Relaxed structures from a DFT study of these cases, among others:
- the reaction Zr* + 4 F* + 3 Hacac(g) → Zr vacancy + ZrF(acac)3(g) + 3 HF(g) at a top Zr atom (originally bonded to 6 F) on β-ZrF4(-111)
- the etch reaction ZrF4(s) + 3 Hacac(g) → ZrF(acac)3(g) + 3 HF(g) of bulk ZrF4 (C2/c)
- the reaction Zr(acac)2* + F* + Sn(acac)2(g) → Zr(acac)3* + SnF(acac)(g) at a top Zr atom (originally bonded to 6 F) on β-ZrF4(-111)
- the reaction Zr* + 4 F* → Zr vacancy + ZrF4(g) at a top Zr atom (originally bonded to 6 F) on β-ZrF4(-111)
- the reaction Zr(acac)3* + F* → Zr vacancy + ZrF(acac)3(g) at a top Zr atom (originally bonded to 6 F) on β-ZrF4(-111)
- the reaction Zr(acac)2* + F* + Hacac(g) → Zr(acac)3* + HF(g) at a top Zr atom (originally bonded to 6 F) on β-ZrF4(-111)
- the reaction Zr* + 4 F* + 3 Sn(acac)2(g) → Zr vacancy + ZrF(acac)3(g) + 3 SnF(acac)(g) at a top Zr atom (originally bonded to 6 F) on β-ZrF4(-111)
- a top Zr atom (originally bonded to 6 F) carrying 2 acac (the surface has 2 F fewer) on β-ZrF4(-111)

They can include metastable forms and reference structures, such as a clean host or a free molecule. Learned potentials proposed many of the starting structures, and made any amorphous part.

A slab (C15F105H21O6Zr27), relaxed in r2SCAN+rVV10 with the first 40 atoms held:
174
Lattice="12.5928 0 0 -5.6259 14.2797 0 0 0 30" pbc="T T F"
F 6.562 5.092 6
F 6.148 13.282 6.018
F -0.37 8.184 6.238
F 1.135 10.67 6.421
F 6.27 8.835 6.526
F -0.159 4.394 6.559
F 0.443 13.901 6.705
F 3.51 0.959 6.776
F 0.489 1.557 6.794
F 4.364 11.042 6.801
F -3.847 11.376 6.829
F 8.179 2.036 6.931
F 2.119 6.652 6.933
F -2.265 6.295 7.135
F 5.268 2.695 7.272
Zr 12.093 0.12 7.498
Zr 0.02 9.569 7.461
F -1.667 10.677 7.642
F 10.385 1.208 7.726
Zr 5.885 4.556 7.659
F 4.163 5.598 7.713
Zr 5.387 9.849 7.846
Zr 4.942 0.502 7.925
Zr -1.109 5.087 8.024
F 9.955 3.728 8.215
F 3.912 8.376 8.154
F -2.123 13.208 8.306
F -4.617 13.315 8.34
F 6.993 10.913 8.529
F 7.528 3.866 8.616
F 1.436 8.527 8.563
Zr -3.421 11.593 8.655
F 5.202 13.104 8.728
Zr 8.681 2.07 8.759
F 0.542 6.084 8.799
Zr 2.582 6.747 8.757
F -1.248 8.412 8.835
F 6.688 1.378 8.873
F 6.454 6.139 8.859
F 0.396 10.797 9.154
F -0.209 3.642 9.337
F 6.251 8.6 9.352
F -3.384 9.62 9.44
F 0.089 13.38 9.422
F 8.821 0.099 9.461
F -0.284 0.832 9.508
F 4.857 3.953 9.54
F 4.428 10.854 9.542
F 4.161 1.496 9.642
F 2.543 4.803 9.694
F 1.811 2.161 9.813
F -1.946 6.087 9.779
F 4.319 6.816 10.082
F 10.413 2.225 10.202
F 8.294 7.3 10.167
F -1.75 11.562 10.188
F 2.179 12.139 10.174
Zr -2.394 7.997 10.441
Zr 4.098 12.72 10.37
F -4.304 12.027 10.62
Zr 3.41 3.088 10.732
Zr 6.218 7.141 10.731
F 7.981 2.581 10.777
F 1.896 7.323 10.792
Zr 0.166 11.925 10.817
Zr -0.124 2.308 10.86
F -0.454 8.01 11.133
F 6.736 5.165 11.158
F 5.963 12.947 11.153
F 0.904 9.988 11.464
F 5.599 2.767 11.587
F 5.705 8.989 11.657
F 0.658 0.546 11.826
F 1.462 3.237 11.834
F -0.856 4.134 11.796
F -0.401 13.788 11.811
F -2.525 9.377 11.893
F 3.679 14.121 11.89
F 4.054 11.378 11.962
F 9.139 4.4 12.086
F 3.622 4.595 12.116
F 3.481 1.592 12.165
F -2.46 6.751 12.171
F 3.213 8.954 12.252
F -2.963 13.454 12.266
Zr 7.248 3.62 12.381
F 7.473 7.321 12.411
F 11.247 1.747 12.489
F 5.025 6.646 12.463
Zr 1.142 8.186 12.488
F -0.95 11.414 12.531
F 1.485 12.216 12.499
Zr -4.995 12.835 12.502
F 0 6.484 13.011
F -3.779 11.168 13.142
F 6.302 11.27 13.153
Zr -1.741 5.108 13.331
F 2.492 6.754 13.324
Zr 4.772 9.835 13.287
F 7.996 1.976 13.385
Zr -1.515 14.263 13.476
F 5.624 4.156 13.574
F -0.653 8.882 13.592
F 5.599 13.752 13.574
Zr 9.839 0.884 13.714
F 7.711 5.163 13.887
F 1.653 9.76 13.944
F 10.13 3.271 14.04
Zr 4.087 5.512 14.025
Zr -2.078 10.366 13.957
F 9.152 8.693 14.164
F 6.535 8.918 14.185
F 5.095 1.626 14.273
F -4.648 13.367 14.285
F 2.839 13.695 14.335
F 3.174 3.725 14.425
F 3.663 11.228 14.419
F 0.249 13.479 14.383
Zr 7.765 7.207 14.471
Zr 1.633 11.852 14.524
F -2.101 12.579 14.461
F 2.807 1.039 14.605
F 9.701 6.268 14.641
F 4.103 8.703 14.689
F -0.583 4.82 14.816
F 5.762 6.532 14.773
F -0.189 11.025 14.942
F 10.207 1.054 15.565
O 3.08 6.313 15.697
F -2.496 10.317 15.812
Zr 3.926 2.375 16.005
O 4.883 4.429 16.004
F 7.764 7.295 16.371
F 1.921 12.031 16.401
O 1.91 2.671 16.473
H -0.584 3.342 16.524
O 5.933 1.914 16.64
O 3.71 0.478 16.845
C 3.478 6.732 16.833
H 2.757 8.701 16.841
H -0.509 1.64 16.902
H 7.288 4.381 16.958
C 5.312 5.126 17.023
H 8.412 0.211 17.184
H 8.347 1.982 17.167
H -2.131 12.112 17.17
C -0.284 2.633 17.298
C 6.451 1.008 17.366
H 1.596 7.512 17.406
C 1.182 2.733 17.519
C 4.638 6.253 17.459
C 2.647 7.801 17.453
C 7.923 1.087 17.614
C -1.222 13.97 17.592
C 6.55 4.671 17.708
C 0.103 14.216 17.912
C -1.924 12.738 18.042
O 3.967 2.943 18.072
H -0.853 2.796 18.211
H 6.333 3.782 18.302
H 6.954 5.457 18.342
H 5.007 6.769 18.333
H 2.938 8.018 18.478
H -2.891 13.005 18.473
H 0.644 13.481 18.49
H 8.125 1.071 18.687
C 1.726 2.894 18.798
H -1.335 12.168 18.757
C 3.093 3.038 19.001
H 1.058 2.972 19.644
H 4.159 4.308 20.32
C 3.643 3.345 20.359
H 4.389 2.593 20.624
H 2.87 3.381 21.123

A slab (C15F105H21O6Zr27), relaxed in r2SCAN+rVV10 with the first 40 atoms held:
174
Lattice="12.5928 0 0 -5.6259 14.2797 0 0 0 30" pbc="T T F"
F 6.562 5.092 6
F 6.148 13.282 6.018
F -0.37 8.184 6.238
F 1.135 10.67 6.421
F 6.27 8.835 6.526
F -0.159 4.394 6.559
F 0.443 13.901 6.705
F 3.51 0.959 6.776
F 0.489 1.557 6.794
F 4.364 11.042 6.801
F -3.847 11.376 6.829
F 8.179 2.036 6.931
F 2.119 6.652 6.933
F -2.265 6.295 7.135
F 5.268 2.695 7.272
Zr 12.093 0.12 7.498
Zr 0.02 9.569 7.461
F -1.667 10.677 7.642
F 10.385 1.208 7.726
Zr 5.885 4.556 7.659
F 4.163 5.598 7.713
Zr 5.387 9.849 7.846
Zr 4.942 0.502 7.925
Zr -1.109 5.087 8.024
F 9.955 3.728 8.215
F 3.912 8.376 8.154
F -2.123 13.208 8.306
F -4.617 13.315 8.34
F 6.993 10.913 8.529
F 7.528 3.866 8.616
F 1.436 8.527 8.563
Zr -3.421 11.593 8.655
F 5.202 13.104 8.728
Zr 8.681 2.07 8.759
F 0.542 6.084 8.799
Zr 2.582 6.747 8.757
F -1.248 8.412 8.835
F 6.688 1.378 8.873
F 6.454 6.139 8.859
F 0.396 10.797 9.154
F -0.207 3.636 9.33
F 6.248 8.598 9.351
F -3.385 9.621 9.439
F 0.089 13.38 9.421
F 8.822 0.099 9.46
F -0.283 0.824 9.512
F 4.855 3.95 9.539
F 4.434 10.856 9.545
F 4.161 1.488 9.652
F 2.542 4.799 9.691
F 1.813 2.154 9.815
F -1.947 6.087 9.779
F 4.318 6.814 10.078
F 10.412 2.223 10.196
F 8.292 7.303 10.17
F -1.752 11.562 10.183
F 2.182 12.14 10.171
Zr -2.394 7.999 10.44
Zr 4.099 12.723 10.373
F -4.301 12.033 10.626
Zr 3.408 3.089 10.732
Zr 6.215 7.141 10.731
F 7.984 2.581 10.775
F 1.898 7.318 10.796
Zr 0.164 11.925 10.814
Zr -0.125 2.305 10.857
F -0.454 8.009 11.133
F 6.729 5.163 11.15
F 5.959 12.962 11.173
F 0.905 9.983 11.461
F 5.598 2.754 11.581
F 5.717 8.991 11.657
F 0.663 0.548 11.837
F 1.457 3.238 11.83
F -0.861 4.132 11.781
F -0.407 13.792 11.81
F -2.526 9.375 11.894
F 3.675 14.129 11.89
F 4.053 11.379 11.964
F 9.138 4.403 12.081
F 3.612 4.595 12.112
F 3.48 1.612 12.197
F -2.464 6.753 12.169
F 3.221 8.95 12.251
F -2.962 13.473 12.29
Zr 7.243 3.623 12.374
F 7.469 7.306 12.413
F 11.248 1.742 12.479
F 5.013 6.649 12.457
Zr 1.144 8.185 12.489
F -0.958 11.414 12.521
F 1.477 12.209 12.488
Zr -4.983 12.839 12.508
F -0.008 6.476 13.003
F -3.767 11.172 13.145
F 6.305 11.276 13.152
Zr -1.741 5.107 13.315
F 2.482 6.758 13.346
Zr 4.78 9.834 13.285
F 7.962 1.97 13.38
Zr 4.133 0.01 13.484
F 5.613 4.154 13.547
F -0.649 8.878 13.593
F 5.584 13.782 13.622
Zr 9.82 0.903 13.709
F 7.71 5.149 13.889
F 1.659 9.759 13.937
F 10.126 3.246 14.02
Zr 4.087 5.506 14.027
Zr -2.069 10.37 13.961
F 9.162 8.689 14.174
F 6.546 8.917 14.183
F -4.667 13.329 14.309
F 2.831 13.674 14.308
F 5.024 1.648 14.369
F 3.107 3.746 14.422
F 3.672 11.222 14.421
F 0.27 13.5 14.365
Zr 7.772 7.201 14.471
Zr 1.646 11.851 14.514
F -2.083 12.606 14.467
F 9.703 6.257 14.634
F 2.776 0.978 14.661
F 4.115 8.703 14.688
F -0.589 4.802 14.799
F 5.772 6.525 14.756
F -0.186 11.034 14.918
F 10.028 1.075 15.587
O 3.136 6.321 15.72
F -2.493 10.337 15.812
O 4.89 4.381 15.956
Zr 3.705 2.412 16.062
H -0.874 3.205 16.33
O 1.67 2.774 16.378
F 7.768 7.275 16.371
F 1.907 11.99 16.398
H 7.975 0.582 16.656
C 3.592 6.728 16.841
H 11.937 1.563 16.888
O 5.55 1.726 16.852
H 7.286 4.177 16.895
H 2.873 8.702 16.873
C 5.363 5.053 16.971
H -3.283 12.456 17.012
O 3.156 0.674 17.128
C -0.53 2.61 17.176
C 5.98 0.636 17.369
C 0.915 2.853 17.404
C 4.759 6.216 17.42
H 1.754 7.518 17.527
C 2.806 7.808 17.499
C 7.449 0.572 17.613
C 6.569 4.511 17.648
C -1.863 13.91 17.554
C -0.476 13.84 17.685
C -2.742 12.761 17.91
O 3.664 3.253 18.02
H 11.461 2.813 18.059
H -0.028 12.93 18.053
H 7.768 1.466 18.153
H 6.287 3.629 18.226
H 2.112 13.955 18.155
H 7.024 5.257 18.295
H 5.174 6.712 18.285
H -2.182 11.91 18.29
H 3.163 8.035 18.501
H -3.485 13.087 18.641
C 1.41 3.155 18.68
C 2.757 3.396 18.911
H 0.709 3.268 19.494
H 3.778 4.808 20.115
C 3.244 3.864 20.246
H 3.963 3.142 20.639
H 2.435 3.997 20.96

A slab (C15F105H21O6Zr27), relaxed in r2SCAN+rVV10 with the first 40 atoms held:
174
Lattice="12.5928 0 0 -5.6259 14.2797 0 0 0 30" pbc="T T F"
F 6.562 5.092 6
F 6.148 13.282 6.018
F -0.37 8.184 6.238
F 1.135 10.67 6.421
F 6.27 8.835 6.526
F -0.159 4.394 6.559
F 0.443 13.901 6.705
F 3.51 0.959 6.776
F 0.489 1.557 6.794
F 4.364 11.042 6.801
F -3.847 11.376 6.829
F 8.179 2.036 6.931
F 2.119 6.652 6.933
F -2.265 6.295 7.135
F 5.268 2.695 7.272
Zr 12.093 0.12 7.498
Zr 0.02 9.569 7.461
F -1.667 10.677 7.642
F 10.385 1.208 7.726
Zr 5.885 4.556 7.659
F 4.163 5.598 7.713
Zr 5.387 9.849 7.846
Zr 4.942 0.502 7.925
Zr -1.109 5.087 8.024
F 9.955 3.728 8.215
F 3.912 8.376 8.154
F -2.123 13.208 8.306
F -4.617 13.315 8.34
F 6.993 10.913 8.529
F 7.528 3.866 8.616
F 1.436 8.527 8.563
Zr -3.421 11.593 8.655
F 5.202 13.104 8.728
Zr 8.681 2.07 8.759
F 0.542 6.084 8.799
Zr 2.582 6.747 8.757
F -1.248 8.412 8.835
F 6.688 1.378 8.873
F 6.454 6.139 8.859
F 0.396 10.797 9.154
F -0.209 3.59 9.28
F 6.272 8.565 9.314
F 4.781 3.992 9.449
F -3.406 9.619 9.433
F 0.11 13.356 9.361
F 8.848 0.115 9.504
F -0.314 0.848 9.522
F 4.451 10.838 9.562
F 4.147 1.529 9.672
F 2.496 4.812 9.677
F -1.941 6.091 9.756
F 1.791 2.145 9.884
F 4.343 6.81 10.09
F 8.301 7.257 10.119
F 10.368 2.227 10.246
F -1.739 11.561 10.167
F 2.215 12.142 10.171
Zr -2.413 7.997 10.428
Zr 4.138 12.704 10.379
F -4.243 12.106 10.631
Zr 3.386 3.17 10.747
Zr 6.271 7.102 10.706
F 1.885 7.31 10.798
Zr 0.192 11.928 10.797
Zr -0.154 2.342 10.874
F 7.851 2.544 10.896
F -0.481 8.022 11.111
F 6.014 12.943 11.145
F 6.765 5.148 11.322
F 0.939 9.977 11.407
F 5.428 3.031 11.473
F -0.928 4.197 11.639
F 5.788 9.016 11.59
F -0.262 13.754 11.741
F 1.413 3.325 11.827
F 0.596 0.618 11.872
F -2.567 9.356 11.884
F 3.735 14.072 11.923
F 3.605 4.783 12.05
F 4.116 11.386 11.999
F -2.514 6.699 12.11
F 3.235 9.007 12.173
F 3.482 1.761 12.318
F 9.142 4.268 12.263
F -2.882 13.646 12.288
F 7.518 7.367 12.406
Zr 7.084 3.44 12.544
F 5.079 6.784 12.455
Zr 1.082 8.227 12.456
F -0.899 11.342 12.465
F 1.543 12.125 12.51
Zr -4.908 12.893 12.504
F 11.195 1.899 12.649
F -0.101 6.549 13.032
F -3.735 11.236 13.093
F 6.368 11.238 13.122
Zr 4.832 9.767 13.219
Zr -1.731 5.075 13.277
Zr 4.351 0.152 13.438
F 5.969 1.641 13.364
F 2.36 6.859 13.358
F 8.389 2.073 13.494
F -0.683 8.923 13.577
F 5.793 13.702 13.556
F 5.382 4.219 13.745
Zr 9.926 0.72 13.757
F 7.642 5.113 13.921
Zr 4.059 5.809 13.947
F 1.649 9.685 13.941
Zr -2.068 10.443 13.95
F 0.015 4.385 14.237
F -3.444 8.738 14.195
F 6.522 8.887 14.218
F 2.627 4.375 14.282
F -1.927 12.637 14.297
F -4.48 13.448 14.282
F 4.142 8.273 14.377
F 0.43 13.481 14.394
F 3.015 13.497 14.371
F 10.208 3.708 14.466
Zr 7.814 7.167 14.454
F 3.721 10.984 14.475
Zr 1.68 11.777 14.534
F 9.765 6.312 14.594
F 5.832 6.457 14.882
F -0.159 11.018 14.926
F 3.77 1.058 14.997
F 10.241 1.078 15.583
O 0.602 6.481 15.829
F -2.523 10.476 15.791
O 3.268 6.114 15.898
Zr 1.314 4.397 15.975
O 0.813 2.39 16.144
H -1.175 8.153 16.222
H -5.425 14.077 16.176
F 7.87 7.344 16.352
F 1.967 11.846 16.414
C 0.841 7.52 16.508
O 3.151 3.492 16.59
H 5.209 8.002 16.599
O -0.726 4.4 16.733
C 3.272 7.137 16.725
H -0.05 9.476 16.653
C -0.304 8.429 16.813
H 5.4 2.126 16.85
C 1.19 1.476 16.974
H 9.438 4.103 17.039
C 2.122 7.829 17.027
C 0.272 0.317 17.134
C 3.38 2.474 17.318
C 4.575 7.512 17.338
H 11.864 0.677 17.376
H 9.448 5.831 17.399
C 2.403 1.532 17.651
C 4.8 2.292 17.748
C 9.796 4.851 17.744
H 5.105 6.612 17.654
H 2.208 8.696 17.669
C -1.303 4.853 17.756
H -0.559 8.321 17.871
H -5 13.903 17.892
O 1.546 4.913 17.994
H 5.161 3.208 18.218
H 4.433 8.185 18.181
H 2.679 0.698 18.279
H 4.926 1.448 18.421
H 9.383 4.689 18.74
C -0.599 5.365 18.868
C 0.781 5.35 18.937
H -1.161 5.733 19.715
H 2.185 6.64 19.859
C 1.505 5.836 20.151
H 2.121 5.026 20.548
H 0.828 6.192 20.924

A slab (C15F105H21O6Zr27), relaxed in r2SCAN+rVV10 with the first 40 atoms held:
174
Lattice="12.5928 0 0 -5.6259 14.2797 0 0 0 30" pbc="T T F"
F 6.562 5.092 6
F 6.148 13.282 6.018
F -0.37 8.184 6.238
F 1.135 10.67 6.421
F 6.27 8.835 6.526
F -0.159 4.394 6.559
F 0.443 13.901 6.705
F 3.51 0.959 6.776
F 0.489 1.557 6.794
F 4.364 11.042 6.801
F -3.847 11.376 6.829
F 8.179 2.036 6.931
F 2.119 6.652 6.933
F -2.265 6.295 7.135
F 5.268 2.695 7.272
Zr 12.093 0.12 7.498
Zr 0.02 9.569 7.461
F -1.667 10.677 7.642
F 10.385 1.208 7.726
Zr 5.885 4.556 7.659
F 4.163 5.598 7.713
Zr 5.387 9.849 7.846
Zr 4.942 0.502 7.925
Zr -1.109 5.087 8.024
F 9.955 3.728 8.215
F 3.912 8.376 8.154
F -2.123 13.208 8.306
F -4.617 13.315 8.34
F 6.993 10.913 8.529
F 7.528 3.866 8.616
F 1.436 8.527 8.563
Zr -3.421 11.593 8.655
F 5.202 13.104 8.728
Zr 8.681 2.07 8.759
F 0.542 6.084 8.799
Zr 2.582 6.747 8.757
F -1.248 8.412 8.835
F 6.688 1.378 8.873
F 6.454 6.139 8.859
F 0.396 10.797 9.154
F -0.22 3.645 9.346
F 6.248 8.587 9.343
F -3.392 9.624 9.436
F 0.093 13.37 9.41
F 8.837 0.108 9.486
F -0.295 0.845 9.513
F 4.826 3.961 9.51
F 4.434 10.847 9.543
F 4.149 1.493 9.657
F 2.532 4.811 9.709
F 1.799 2.167 9.842
F -1.947 6.096 9.777
F 4.325 6.809 10.086
F 10.389 2.231 10.206
F 8.29 7.298 10.171
F -1.745 11.556 10.188
F 2.193 12.143 10.166
Zr -2.399 8.007 10.44
Zr 4.116 12.711 10.368
F -4.289 12.051 10.629
Zr 3.403 3.103 10.743
Zr 6.225 7.127 10.731
F 7.939 2.585 10.813
F 1.905 7.333 10.767
Zr 0.179 11.914 10.813
Zr -0.153 2.322 10.878
F -0.46 8.067 11.108
F 6.722 5.154 11.197
F 5.979 12.976 11.165
F 0.949 9.988 11.438
F 5.532 2.843 11.541
F 5.748 8.985 11.645
F 1.423 3.258 11.848
F -0.904 4.123 11.804
F -0.355 13.752 11.797
F 0.64 0.582 11.851
F -2.559 9.379 11.9
F 3.663 14.066 11.916
F 4.093 11.378 11.957
F 3.577 4.613 12.145
F 3.442 1.637 12.222
F 9.074 4.399 12.19
F -2.456 6.767 12.165
F 3.243 8.97 12.231
F -2.925 13.51 12.259
Zr 7.194 3.592 12.436
F 7.473 7.299 12.424
F 11.177 1.738 12.515
F 5.015 6.658 12.472
Zr 1.145 8.193 12.455
F -0.921 11.368 12.524
F 1.515 12.162 12.501
Zr -4.943 12.866 12.504
F 0.05 6.465 12.872
F 6.349 11.279 13.138
F -3.753 11.211 13.161
F 2.49 6.782 13.295
Zr 4.809 9.835 13.265
F 8.157 2.034 13.425
Zr -1.7 5.171 13.355
Zr 4.228 0.038 13.46
F 5.52 4.132 13.628
F -0.663 8.843 13.574
F 5.66 13.706 13.611
Zr 9.842 0.769 13.728
F 5.54 1.447 13.802
F 1.656 9.7 13.942
F 7.61 5.146 13.951
Zr 4.048 5.566 14.026
Zr -2.071 10.362 13.967
F 10.303 3.431 14.152
F 9.147 8.696 14.189
F 6.549 8.931 14.186
F -4.555 13.483 14.271
F 3.682 11.191 14.403
F -2.038 12.615 14.434
F 0.308 13.358 14.425
F 2.859 13.606 14.354
F 2.917 3.862 14.466
Zr 7.743 7.2 14.485
Zr 1.631 11.761 14.523
F 9.639 6.274 14.628
F 4.124 8.691 14.652
F 3.154 1.179 14.818
F 5.718 6.554 14.789
F -0.549 5.154 14.884
F -0.201 10.933 14.954
F 10.104 1.058 15.585
O 2.986 6.465 15.672
F -2.549 10.385 15.808
O 4.646 4.535 16.041
H 7.406 0.782 16.118
Zr 3.286 2.76 16.253
H -1.274 3.544 16.308
F 7.726 7.288 16.387
F 1.932 11.815 16.411
O 1.254 3.122 16.492
O 5.117 1.927 16.741
H -3.799 12.835 16.654
C 3.407 6.922 16.78
H 2.798 8.929 16.798
H 7.065 4.389 17.003
C 5.139 5.242 17.037
C 6.996 0.578 17.11
C 5.52 0.74 17.05
H 11.45 2.05 17.201
O 2.692 1.028 17.338
C -0.97 3.128 17.268
H 1.542 7.799 17.274
C -0.986 13.973 17.294
C 4.566 6.434 17.414
C 2.604 8.024 17.381
H -0.582 12.981 17.437
H 1.676 13.866 17.425
C -2.373 14.158 17.406
C 0.478 3.349 17.483
C -3.281 12.998 17.606
C 6.31 4.666 17.743
H 7.411 1.336 17.779
H -2.75 12.085 17.86
H 11.022 3.536 18.078
O 3.245 3.635 18.157
H 6.013 3.745 18.248
H 4.97 6.967 18.262
H 2.857 8.209 18.422
H -4.039 13.239 18.352
H 6.732 5.372 18.454
C 0.967 3.77 18.729
C 2.318 3.915 19.002
H 0.254 4.004 19.505
H 3.421 5.302 20.159
C 2.797 4.42 20.324
H 3.433 3.663 20.787
H 1.979 4.67 20.994
